Relaxed structures: Mg0.125Zn0.875O/Cd0.1875Zn0.8125O on Cd0.1875Zn0.8125O(10−10)

Each layer is strained to the substrate's lattice, and an alloy is one quasirandom cell.

Bulk Mg0.125Zn0.875O, strained in its (10-10) plane (2 Mg, 16 O and 14 Zn atoms), relaxed in r2SCAN+rVV10:
32
Lattice="10.66 0 0 0 6.594 0 0 -3.297 5.4556" pbc="T T T"
O 0.664 1.642 0.94
Zn 3.997 1.63 0.925
O 5.991 1.642 0.942
Zn 9.336 1.658 0.915
O 0.663 4.948 0.94
O 5.992 4.947 0.943
Zn 9.334 4.938 0.916
Zn 3.999 4.965 0.925
Mg 1.33 -0.003 1.796
O 3.313 0.001 1.812
Zn 6.681 -0.003 1.815
O 8.67 0.001 1.784
Zn 1.336 3.295 1.795
O 3.33 3.298 1.783
Zn 6.654 3.294 1.812
O 8.648 3.297 1.786
Zn 9.344 0.002 3.649
Zn 9.336 3.299 3.644
O 0.674 -0.001 3.651
Mg 4.001 0.005 3.656
O 5.984 -0.001 3.67
O 0.665 3.296 3.664
Zn 3.987 3.3 3.656
O 5.984 3.296 3.675
Zn 1.335 -1.644 4.537
O 3.327 -1.639 4.517
Zn 6.671 -1.647 4.534
O 8.66 -1.646 4.51
Zn 1.334 1.643 4.537
O 3.326 1.645 4.518
Zn 6.673 1.644 4.535
O 8.661 1.649 4.51

Bulk Cd0.1875Zn0.8125O, strained in its (10-10) plane (Cd0.1875Zn0.8125O), relaxed in r2SCAN+rVV10:
{"group": "Cm", "cell": {"a": 11.404, "b": 6.594, "c": 10.66, "beta": 90.0}, "sites": [["Cd", "2a", 0.1605, 0, 0.6222], ["Cd", "2a", 0.3337, 0.5, 0.867], ["Cd", "2a", 0.3356, 0, 0.8762], ["O", "2a", 0.1559, 0, 0.9426], ["O", "2a", 0.1581, 0.5, 0.945], ["O", "2a", 0.1652, 0.5, 0.4365], ["O", "2a", 0.1667, 0, 0.4176], ["O", "2a", 0.3317, 0.5, 0.1923], ["O", "2a", 0.3326, 0, 0.186], ["O", "2a", 0.3333, 0.5, 0.6612], ["O", "2a", 0.3441, 0, 0.6715], ["O", "4b", 0.0756, 0.2691, 0.6962], ["O", "4b", 0.0851, 0.2513, 0.1873], ["O", "4b", 0.4186, 0.2493, 0.4298], ["O", "4b", 0.427, 0.2546, 0.9546], ["Zn", "2a", 0.1621, 0.5, 0.6231], ["Zn", "2a", 0.1654, 0, 0.1297], ["Zn", "2a", 0.167, 0.5, 0.1295], ["Zn", "2a", 0.3324, 0.5, 0.3786], ["Zn", "2a", 0.3349, 0, 0.3721], ["Zn", "4b", 0.0828, 0.2523, 0.8832], ["Zn", "4b", 0.0845, 0.2535, 0.3711], ["Zn", "4b", 0.4172, 0.2521, 0.1367], ["Zn", "4b", 0.4196, 0.2489, 0.6156]]}

A superlattice of the two layers (6 Cd, 4 Mg, 64 O and 54 Zn atoms), relaxed in r2SCAN:
128
Lattice="10.66 0 0 0 6.594 0 0 0 22.3148" pbc="T T T"
O 5.966 1.646 0.87
Zn 3.968 1.665 0.934
Zn 9.306 1.657 0.896
Zn 3.968 4.929 0.934
O 5.966 4.947 0.87
Zn 9.306 4.937 0.896
O 0.629 1.644 0.996
O 0.629 4.95 0.995
Mg 1.316 0 1.806
O 3.304 0 1.792
Zn 6.65 0 1.77
O 8.637 0 1.768
Zn 1.319 3.297 1.819
O 3.311 3.297 1.838
Zn 6.631 3.297 1.773
O 8.62 3.297 1.773
Mg 3.999 0 3.638
O 5.977 0 3.637
Zn 9.338 0 3.635
O 5.994 3.297 3.649
Zn 9.317 3.297 3.636
O 0.671 0 3.651
O 0.647 3.297 3.679
Zn 3.998 3.297 3.689
Zn 1.338 1.645 4.522
O 3.335 1.631 4.521
Zn 6.674 1.642 4.522
O 8.659 1.644 4.51
Zn 1.339 4.949 4.522
O 3.336 4.963 4.521
Zn 6.673 4.952 4.522
O 8.659 4.95 4.51
Zn 9.332 1.643 6.379
O 0.662 1.66 6.37
Zn 4.008 1.665 6.385
O 6 1.653 6.392
O 0.662 4.934 6.37
Zn 4.008 4.93 6.385
O 6 4.941 6.392
Zn 9.332 4.952 6.379
Zn 1.339 0 7.193
O 3.335 0.001 7.237
Mg 1.331 3.297 7.212
Zn 6.66 0 7.272
O 8.65 0 7.254
O 3.313 3.298 7.27
Zn 6.682 3.297 7.28
O 8.67 3.297 7.26
O 0.663 0 9.04
O 0.684 3.297 9.049
Zn 3.982 0.001 9.106
O 5.976 0 9.139
Zn 9.339 0 9.121
Mg 3.979 3.298 9.12
O 5.958 3.297 9.137
Zn 9.355 3.297 9.135
Zn 1.327 1.639 9.916
Zn 1.327 4.955 9.916
O 3.332 1.644 9.994
O 8.64 1.649 9.983
Zn 6.665 1.653 9.999
Zn 6.666 4.941 9.999
O 8.64 4.945 9.983
O 3.332 4.951 9.994
O 0.514 1.614 11.68
O 0.514 4.979 11.68
Zn 4.117 1.621 11.812
Zn 4.117 4.974 11.812
O 6.096 1.65 11.906
Zn 9.231 1.631 11.877
O 6.096 4.944 11.906
Zn 9.231 4.964 11.877
O 3.493 3.298 12.61
Cd 1.407 0 12.802
O 3.598 0.001 12.831
Cd 1.306 3.297 12.766
Zn 6.726 3.297 12.82
O 8.717 3.297 12.839
Zn 6.649 0 12.864
O 8.642 0.001 12.854
Zn 9.295 0 14.73
Cd 4.018 3.297 14.716
O 6.205 3.297 14.726
Zn 9.298 3.297 14.747
O 0.603 0 14.821
Zn 4.023 0 14.771
O 6.013 0 14.757
O 0.635 3.296 14.835
O 3.25 1.537 15.738
Zn 1.258 1.633 15.693
Zn 6.706 1.631 15.659
O 8.67 1.642 15.652
Zn 1.258 4.96 15.693
Zn 6.706 4.962 15.659
O 8.67 4.952 15.652
O 3.25 5.057 15.737
Zn 4.09 1.64 17.523
O 6.075 1.645 17.544
O 0.504 1.671 17.478
O 0.505 4.921 17.478
O 6.074 4.949 17.544
Zn 4.09 4.954 17.523
Zn 9.219 1.661 17.557
Zn 9.219 4.933 17.557
O 3.493 0 18.395
Zn 6.697 0 18.481
O 8.686 0 18.517
O 3.6 3.297 18.502
Zn 6.627 3.297 18.515
O 8.617 3.297 18.519
Cd 1.41 3.296 18.567
Cd 1.313 6.593 18.565
O 6.224 -0.001 20.397
Zn 9.27 0 20.422
Zn 4.032 3.297 20.446
O 6.02 3.296 20.414
Zn 9.265 3.297 20.393
Cd 4.043 0 20.493
O 0.567 3.296 20.579
O 0.605 6.593 20.635
Zn 6.701 1.67 21.338
O 8.672 1.658 21.333
Zn 6.701 4.923 21.338
O 8.672 4.936 21.333
Zn 1.251 1.679 21.447
O 3.233 1.786 21.417
O 3.233 4.808 21.417
Zn 1.251 4.913 21.447
